Relaxed surfaces of CsZnCu2Ge (P4/nmm)

Miller indices refer to the conventional cell with roughly a = 4.1 Å, c = 12.9 Å. A slab's termination, or an adsorbate's site, needn't be the most stable one. Unless it was free, the lattice is the bulk crystal's, which may come from another functional.

A (001) slab (2 Cs, 4 Cu, 2 Ge and 2 Zn atoms), relaxed in r2SCAN+rVV10:
10
Lattice="4.1052 0 0 0 4.1052 0 0 0 25.7907" pbc="T T F"
Cs 3.079 3.079 8.121
Ge 1.026 1.026 10.094
Cu 3.079 1.026 11.402
Cu 1.026 3.079 11.402
Zn 1.026 1.026 12.913
Zn 3.079 3.079 12.878
Cu 3.079 1.026 14.389
Cu 1.026 3.079 14.389
Ge 3.079 3.079 15.696
Cs 1.026 1.026 17.67

A (212) slab (14 Cs, 28 Cu, 14 Ge and 14 Zn atoms), relaxed in r2SCAN+rVV10 with the first 24 atoms held:
70
Lattice="9.1794 0 0 1.8359 12.9359 0 0 0 28.7333" pbc="T T F"
Zn 5.967 2.726 12.169
Cu 1.377 1.311 12.588
Cu 4.131 4.421 12.625
Zn 8.72 3.006 13.044
Ge 2.295 5.951 13.129
Cu 4.131 1.572 13.468
Cu 6.885 4.682 13.505
Cs 5.049 8.029 13.471
Cs 7.803 11.16 13.502
Ge 8.72 0.302 13.844
Zn 2.295 3.248 13.929
Cu 6.885 1.832 14.348
Cu 9.638 4.942 14.385
Zn 5.049 3.527 14.804
Ge 7.803 6.472 14.889
Cu 0.459 2.093 15.229
Cs 1.377 8.55 15.232
Cu 3.213 5.203 15.265
Cs 4.131 11.681 15.262
Ge 5.049 0.824 15.604
Zn 7.803 3.769 15.69
Cu 3.213 2.353 16.109
Cu 5.967 5.463 16.145
Zn 1.377 4.048 16.564
Cs 6.509 4.968 7.251
Ge 1.674 1.336 7.747
Cs 6.03 11.314 8.121
Cu 8.977 2.759 8.326
Zn 3.989 1.845 8.837
Cu 8.933 0.416 8.972
Zn 6.754 1.935 9.251
Cu 2.112 3.324 9.324
Ge 9.413 4.808 9.451
Cs 3.099 6.736 9.595
Cu 2.081 0.617 10.039
Ge 8.866 12.448 10.037
Cu 5.007 3.593 10.101
Zn 9.463 2.192 10.647
Cu 7.623 3.866 10.738
Cu 5.134 0.778 10.872
Ge 5.912 5.475 11.287
Zn 3.204 2.49 11.387
Cs 2.32 10.688 11.399
Cs 8.659 7.54 11.531
Cu 1.347 4.24 11.68
Cu 7.644 1 11.812
Ge 5.055 12.72 11.954
Ge 4.124 6.99 16.78
Cu 8.879 5.774 16.922
Cu 5.997 2.535 17.053
Cs 9.7 12.17 17.203
Zn 4.139 4.284 17.347
Cs 6.86 9.022 17.334
Ge 1.432 1.3 17.446
Cu 2.209 5.996 17.861
Cu 8.9 2.908 17.996
Zn 7.06 4.582 18.086
Cu 2.337 3.181 18.632
Cu 5.262 6.158 18.695
Ge 9.493 7.263 18.696
Cs 4.244 0.038 19.138
Ge 7.11 1.967 19.283
Cu 5.232 3.45 19.409
Zn 9.769 4.84 19.482
Cu 7.59 6.359 19.761
Zn 3.355 4.929 19.896
Cu 7.546 4.015 20.407
Cs 3.149 8.396 20.612
Ge 5.67 5.439 20.987
Cs 0.835 1.806 21.482

A (212) slab (20 Cs, 40 Cu, 20 Ge and 20 Zn atoms), relaxed in r2SCAN+rVV10 with the first 28 atoms held:
100
Lattice="9.1794 0 0 1.8359 12.9359 0 0 0 34.0144" pbc="T T F"
Zn 5.049 3.527 14.804
Ge 7.803 6.472 14.889
Cu 0.459 2.093 15.229
Cs 1.377 8.55 15.232
Cu 3.213 5.203 15.265
Cs 4.131 11.681 15.262
Ge 5.049 0.824 15.604
Zn 7.803 3.769 15.69
Cu 3.213 2.353 16.109
Cu 5.967 5.463 16.145
Zn 1.377 4.048 16.564
Ge 4.131 6.993 16.65
Cu 5.967 2.614 16.989
Cu 8.72 5.724 17.026
Cs 6.885 9.072 16.992
Cs 9.638 12.202 17.023
Ge 1.377 1.345 17.365
Zn 4.131 4.29 17.45
Cu 8.72 2.874 17.869
Cu 2.295 5.984 17.906
Zn 6.885 4.569 18.325
Ge 9.638 7.514 18.41
Cu 2.295 3.135 18.749
Cu 5.049 6.245 18.786
Cs 3.213 9.593 18.752
Cs 5.967 12.723 18.783
Ge 6.885 1.866 19.125
Zn 9.638 4.811 19.21
Cs 6.376 4.979 7.249
Ge 1.78 1.492 7.693
Cs 6.239 11.604 7.998
Cu 8.984 2.785 8.273
Cu 9.055 0.448 8.852
Zn 3.944 2.087 8.853
Zn 6.847 2.034 9.229
Cu 1.899 3.331 9.466
Ge 9.111 4.784 9.504
Cs 3.013 6.525 9.476
Cu 2.137 0.738 10.021
Ge 9.033 12.599 10.071
Cu 5.141 3.552 10.27
Zn 9.36 2.023 10.745
Cu 5.173 0.965 10.774
Cu 7.59 3.784 11.076
Ge 5.937 5.573 11.215
Cs 2.452 10.711 11.308
Zn 3.163 2.648 11.48
Cs 8.651 7.616 11.519
Cu 1.081 4.224 11.691
Ge 5.132 12.832 11.894
Cu 7.487 1.078 11.973
Zn 5.801 2.72 12.497
Cu 4.21 4.63 12.723
Cu 1.451 1.276 12.761
Ge 2.225 5.963 13.015
Zn 8.679 2.963 13.161
Cs 7.766 11.155 13.277
Cu 6.853 4.787 13.431
Cs 5.013 8.084 13.404
Cu 3.931 1.523 13.611
Ge 8.749 0.19 13.832
Zn 2.254 3.359 13.903
Cu 9.597 4.969 14.313
Cu 6.954 1.732 14.478
Cu 7.733 6.606 19.536
Cu 5.09 3.369 19.701
Zn 3.254 4.979 20.111
Ge 5.938 8.148 20.182
Cu 1.576 6.814 20.404
Cs 0.495 0.254 20.61
Cu 7.834 3.551 20.584
Cs 8.757 10.118 20.737
Zn 6.008 5.375 20.854
Ge 3.283 2.374 20.999
Cu 1.298 3.708 21.292
Cu 4.057 7.062 21.254
Zn 8.886 5.618 21.518
Cu 7.201 7.26 22.042
Ge 2.211 8.442 22.12
Cu 4.427 4.113 22.324
Cs 6.037 0.722 22.495
Zn 2.345 5.69 22.534
Cs 4.892 10.563 22.707
Ge 8.75 2.764 22.799
Cu 7.097 4.554 22.938
Cu 9.514 7.373 23.24
Zn 5.327 6.315 23.269
Cu 9.546 4.786 23.745
Ge 7.49 8.675 23.943
Cu 3.371 7.599 23.993
Cs 2.495 1.812 24.538
Ge 5.576 3.554 24.51
Cu 3.609 5.007 24.548
Zn 7.84 6.304 24.786
Zn 1.563 6.251 25.162
Cu 5.632 7.89 25.163
Cu 5.703 5.553 25.741
Cs 10.284 9.67 26.016
Ge 3.727 6.846 26.322
Cs 8.311 3.359 26.766

A (312) slab (18 Cs, 36 Cu, 18 Ge and 18 Zn atoms), relaxed in r2SCAN+rVV10 with the first 32 atoms held:
90
Lattice="12.9817 0 0 5.1927 12.6726 0 0 0 27.8117" pbc="T T F"
Zn 5.842 1.605 11.998
Zn 12.333 1.586 12.002
Cu 3.895 3.183 12.331
Cu 10.385 3.183 12.331
Cs 14.929 6.467 12.307
Ge 11.034 11.519 12.575
Ge 8.438 4.612 12.695
Cu 3.895 0.274 12.94
Cu 10.385 0.274 12.94
Cs 4.544 9.663 12.964
Zn 1.947 1.871 13.269
Zn 8.438 1.852 13.273
Cu 6.491 3.449 13.601
Cu 12.982 3.449 13.601
Cs 11.034 6.733 13.577
Ge 7.14 11.785 13.846
Ge 4.544 4.878 13.966
Cu 6.491 0.54 14.21
Cu 12.982 0.54 14.21
Cs 13.631 9.929 14.235
Zn 4.544 2.118 14.543
Zn 11.034 2.137 14.539
Cs 7.14 6.999 14.848
Cu 2.596 3.715 14.872
Cu 9.087 3.715 14.872
Ge 16.227 12.05 15.117
Ge 13.631 5.144 15.236
Cu 2.596 0.806 15.481
Cu 9.087 0.806 15.481
Cs 9.736 10.195 15.505
Zn 7.14 2.403 15.81
Zn 13.631 2.384 15.814
Cs 13.499 4.356 7.363
Cs 16.353 9.689 7.857
Ge 4.882 0.325 8.206
Zn 11.564 0.664 8.519
Cu 9.4 1.917 8.541
Cu 3.221 2.029 8.475
Ge 7.308 2.971 8.683
Cu 14.607 12.285 9.208
Cu 7.954 12.383 9.246
Cs 9.579 5.568 9.283
Cs 11.919 9.744 9.274
Ge 5.676 11.826 9.381
Zn 7.142 0.621 9.541
Zn 0.881 1.683 9.491
Cu 5.251 2.559 9.814
Cu 11.454 2.664 9.825
Ge 3.069 3.918 9.886
Cu 10.155 12.426 10.539
Cs 5.759 5.919 10.673
Cu 16.789 12.221 10.842
Zn 3.16 1.408 10.908
Zn 9.64 1.376 10.91
Cu 7.678 2.923 11.094
Ge 12.269 4.362 11.238
Cs 8.208 9.632 11.2
Ge 14.724 10.994 11.153
Cu 1.345 3.211 11.391
Cu 6.368 12.655 11.649
Cu 13.046 12.585 11.87
Cu 11.619 4.078 15.941
Cu 5.315 4.007 16.162
Cu 5.146 0.779 16.42
Cs 3.476 7.03 16.612
Ge 12.396 12.3 16.573
Cu 11.794 1.067 16.718
Ge 9.941 5.668 16.658
Zn 3.33 2.581 16.904
Zn 9.833 2.613 16.901
Cu 7.876 4.441 16.97
Cs 5.924 10.743 17.138
Cu 14.51 4.237 17.272
Ge 3.422 0.071 17.926
Cu 8.018 1.326 17.987
Cu 1.24 1.431 17.997
Zn 5.61 2.307 18.32
Zn 12.331 3.369 18.27
Ge 6.008 4.836 18.431
Cs 12.747 6.918 18.538
Cs 15.086 11.094 18.529
Cu 3.73 4.279 18.565
Cu 10.058 4.377 18.603
Ge 12.164 1.018 19.129
Cu 3.27 1.961 19.337
Cu 10.072 2.073 19.271
Zn 7.909 3.325 19.292
Ge 1.609 3.664 19.606
Cs 8.313 6.973 19.955
Cs 11.166 12.307 20.449

A (112) slab (20 Cs, 40 Cu, 20 Ge and 20 Zn atoms), relaxed in r2SCAN+rVV10 with the first 40 atoms held:
100
Lattice="11.6112 0 0 0 13.6952 0 0 0 29.5171" pbc="T T F"
Ge 0 6.844 12.253
Ge 5.806 6.844 12.253
Cs 2.903 1.185 12.81
Cs 8.708 1.185 12.81
Cu 1.451 11.349 12.759
Cu 4.354 11.349 12.759
Cu 7.257 11.349 12.759
Cu 10.16 11.349 12.759
Zn 0 9.397 13.448
Zn 2.903 9.38 13.44
Zn 5.806 9.397 13.448
Zn 8.708 9.38 13.44
Cs 0 3.896 14.078
Cs 5.806 3.896 14.078
Cu 1.451 7.427 14.129
Cu 4.354 7.427 14.129
Cu 7.257 7.427 14.129
Cu 10.16 7.427 14.129
Ge 2.903 11.933 14.635
Ge 8.708 11.933 14.635
Ge 2.903 5.613 14.882
Ge 8.708 5.613 14.882
Cu 1.451 10.119 15.388
Cu 4.354 10.119 15.388
Cu 7.257 10.119 15.388
Cu 10.16 10.119 15.388
Cs 0 13.65 15.439
Cs 5.806 13.65 15.439
Zn 0 8.149 16.069
Zn 5.806 8.149 16.069
Zn 2.903 8.167 16.077
Zn 8.708 8.167 16.077
Cs 2.903 2.666 16.707
Cs 8.708 2.666 16.707
Cu 1.451 6.197 16.758
Cu 4.354 6.197 16.758
Cu 7.257 6.197 16.758
Cu 10.16 6.197 16.758
Ge 0 10.702 17.264
Ge 5.806 10.702 17.264
Cs 0 7.184 7.918
Cs 5.806 7.184 7.918
Ge 2.903 12.148 8.213
Ge 8.708 12.148 8.213
Cs 0 1.444 8.451
Cs 5.806 1.444 8.451
Zn 0 11.71 8.57
Zn 5.806 11.71 8.57
Cu 1.674 10.065 8.982
Cu 4.132 10.065 8.982
Cu 7.479 10.065 8.982
Cu 9.938 10.065 8.982
Ge 2.903 8.046 9.573
Ge 8.708 8.046 9.573
Cu 1.648 12.484 10.302
Cu 4.158 12.484 10.302
Cu 7.453 12.484 10.302
Cu 9.964 12.484 10.302
Zn 0 10.445 10.87
Zn 5.806 10.445 10.87
Zn 2.903 10.489 11.041
Zn 8.708 10.489 11.041
Cs 2.903 5.058 11.3
Cs 8.708 5.058 11.3
Cu 1.48 8.53 11.499
Cu 4.326 8.53 11.499
Cu 7.286 8.53 11.499
Cu 10.131 8.53 11.499
Ge 0 13.216 11.849
Ge 5.806 13.216 11.849
Ge 0 4.33 17.668
Ge 5.806 4.33 17.668
Cu 1.48 9.016 18.018
Cu 4.326 9.016 18.018
Cu 7.286 9.016 18.018
Cu 10.131 9.016 18.018
Cs 2.903 12.488 18.217
Cs 8.708 12.488 18.217
Zn 2.903 7.057 18.476
Zn 8.708 7.057 18.476
Zn 0 7.101 18.647
Zn 5.806 7.101 18.647
Cu 1.648 5.062 19.216
Cu 4.158 5.062 19.216
Cu 7.453 5.062 19.216
Cu 9.964 5.062 19.216
Ge 2.903 9.5 19.944
Ge 8.708 9.5 19.944
Cu 1.674 7.481 20.535
Cu 4.132 7.481 20.535
Cu 7.479 7.481 20.535
Cu 9.938 7.481 20.535
Zn 0 5.836 20.947
Zn 5.806 5.836 20.947
Cs 0 2.407 21.066
Cs 5.806 2.407 21.066
Ge 2.903 5.398 21.304
Ge 8.708 5.398 21.304
Cs 0 10.362 21.599
Cs 5.806 10.362 21.599

A (311) slab (18 Cs, 36 Cu, 18 Ge and 18 Zn atoms), relaxed in r2SCAN+rVV10 with the first 34 atoms held:
90
Lattice="12.9817 0 0 -3.8945 12.4716 0 0 0 27.998" pbc="T T F"
Ge -0.649 3.605 11.77
Zn 5.842 0.82 12.061
Zn 12.333 0.801 12.063
Ge 1.947 10.488 12.355
Cu 3.895 2.356 12.553
Cu 10.385 2.356 12.553
Cs 8.438 8.603 12.552
Cs 1.947 5.626 12.864
Cu 0 11.872 12.863
Cu 6.491 11.872 12.863
Ge 8.438 3.74 13.061
Zn 8.438 0.936 13.354
Zn 1.947 0.956 13.352
Ge -1.947 10.623 13.646
Cu 0 2.491 13.844
Cu 6.491 2.491 13.844
Cs 4.544 8.738 13.843
Cs 11.034 5.761 14.155
Cu 2.596 12.007 14.154
Cu 9.087 12.007 14.154
Ge 4.544 3.875 14.352
Zn 4.544 1.071 14.646
Zn 11.034 1.091 14.644
Ge 7.14 10.758 14.937
Cu 2.596 2.626 15.135
Cu 9.087 2.626 15.135
Cs 0.649 8.873 15.134
Cs 7.14 5.896 15.446
Cu -1.298 12.142 15.445
Cu 5.193 12.142 15.445
Ge 0.649 4.01 15.643
Zn 0.649 1.206 15.937
Zn 7.14 1.226 15.935
Ge 3.245 10.894 16.228
Cs 7.228 9.311 7.371
Cs 0.517 4.018 7.717
Ge 0.965 12.4 8.159
Zn 11.567 0.29 8.575
Cu 3.236 1.617 8.595
Cu 9.428 1.546 8.683
Ge 7.35 2.602 8.923
Cs 2.793 9.061 8.868
Cu 5.493 11.638 9.112
Cu -1.139 11.683 9.136
Ge -3.422 11.12 9.234
Zn 7.127 0.161 9.474
Zn 0.905 1.151 9.553
Cs 9.656 5.082 9.857
Cu 5.279 2.022 9.98
Cu 11.499 2.158 10.069
Ge 3.103 3.36 10.182
Cu 1.089 11.597 10.415
Cu 7.678 11.348 10.714
Cs -0.863 8.729 10.785
Zn 3.195 0.739 10.942
Ge 5.615 10.077 10.855
Zn 9.659 0.725 10.962
Cs 5.761 5.341 11.184
Cu 7.684 2.225 11.303
Cu -2.7 11.725 11.547
Cu 1.391 2.456 11.588
Cu 3.952 11.633 11.696
Cu 11.626 2.866 16.302
Cu 1.205 12.042 16.41
Cu 5.296 2.773 16.451
Cu 7.894 12.273 16.695
Cs 9.817 9.157 16.814
Zn 9.813 1.302 17.036
Zn 3.296 1.288 17.056
Ge 9.963 4.422 17.143
Cs 3.46 5.77 17.213
Cu 7.9 3.151 17.284
Cu 1.508 2.901 17.583
Ge -0.507 11.138 17.816
Cu 4.079 12.341 17.929
Cu 1.212 0.004 18.018
Cs 5.922 9.417 18.141
Zn 5.586 0.876 18.445
Zn 12.346 1.866 18.524
Ge 6.018 3.379 18.765
Cu 3.736 2.816 18.862
Cu 10.085 2.86 18.886
Cs -0.196 5.438 19.13
Ge 8.228 11.896 19.075
Cu 10.045 0.481 19.315
Cu 3.255 0.41 19.403
Zn 7.905 1.737 19.423
Ge 1.631 2.099 19.839
Cs 2.08 10.481 20.281
Cs 8.35 5.188 20.627

A (310) slab (18 Cs, 36 Cu, 18 Ge and 18 Zn atoms), relaxed in r2SCAN+rVV10 with the first 36 atoms held:
90
Lattice="12.9817 0 0 0 12.4038 0 0 0 28.0635" pbc="T T F"
Zn 1.947 0.01 12.085
Ge 8.438 2.809 12.085
Cs 1.947 4.705 12.085
Cs 8.438 7.698 12.085
Ge 1.947 9.594 12.085
Zn 8.438 12.394 12.085
Cu 0 1.486 12.734
Cu 6.491 1.486 12.734
Cu 0 10.918 12.734
Cu 6.491 10.918 12.734
Zn 11.034 0.01 13.383
Ge 4.544 2.809 13.383
Cs 11.034 4.705 13.383
Cs 4.544 7.698 13.383
Ge 11.034 9.594 13.383
Zn 4.544 12.394 13.383
Cu 2.596 1.486 14.032
Cu 9.087 1.486 14.032
Cu 2.596 10.918 14.032
Cu 9.087 10.918 14.032
Zn 7.14 0.01 14.681
Ge 0.649 2.809 14.681
Cs 7.14 4.705 14.681
Cs 0.649 7.698 14.681
Ge 7.14 9.594 14.681
Zn 0.649 12.394 14.681
Cu 5.193 1.486 15.33
Cu 11.684 1.486 15.33
Cu 5.193 10.918 15.33
Cu 11.684 10.918 15.33
Zn 3.245 0.01 15.979
Ge 9.736 2.809 15.979
Cs 3.245 4.705 15.979
Cs 9.736 7.698 15.979
Ge 3.245 9.594 15.979
Zn 9.736 12.394 15.979
Cs 7.415 8.966 7.014
Ge 1.187 12.272 8.199
Cs 9.575 3.876 8.292
Cs 2.813 8.625 8.392
Zn 7.703 12.359 8.538
Cu 5.436 1.049 8.849
Cu 12.377 1.382 8.808
Cu 5.637 11.049 8.93
Cu 11.948 11.362 8.887
Ge 3.204 1.903 9.012
Ge 9.669 10.727 9.003
Zn 10.006 0.775 9.621
Zn 3.373 11.868 9.643
Cs 5.601 4.435 10.232
Cs 12.07 8.076 10.233
Cu 7.546 1.58 10.261
Cu 1.094 10.964 10.258
Cu 1.312 1.624 10.389
Ge 5.676 9.353 10.54
Cu 7.759 10.64 10.499
Ge 12.173 2.919 10.585
Zn 12.26 0.075 10.968
Zn 5.762 12.394 10.993
Cu 3.78 1.505 11.424
Cu 10.284 10.934 11.409
Cu 4.025 10.696 11.718
Cu 10.504 1.727 11.832
Cu 1.179 10.677 16.232
Cu 7.659 1.708 16.346
Cu 7.904 10.898 16.64
Cu 1.4 1.47 16.654
Zn 5.921 0.01 17.071
Zn 12.405 12.329 17.095
Ge 6.008 3.051 17.524
Ge 12.492 9.485 17.478
Cu 3.924 1.764 17.565
Cu 10.371 10.78 17.675
Cu 10.59 1.44 17.806
Cs 12.595 4.327 17.83
Cs 6.083 7.969 17.832
Cu 4.137 10.824 17.803
Zn 8.311 0.535 18.421
Zn 1.678 11.629 18.442
Cu 6.046 1.355 19.133
Ge 2.015 1.677 19.061
Ge 8.48 10.501 19.051
Cu 12.718 1.042 19.177
Cu 6.248 11.355 19.215
Cu 12.288 11.022 19.256
Zn 3.981 0.045 19.526
Cs 8.871 3.779 19.672
Cs 2.108 8.527 19.772
Ge 10.496 0.132 19.864
Cs 4.268 3.438 21.049
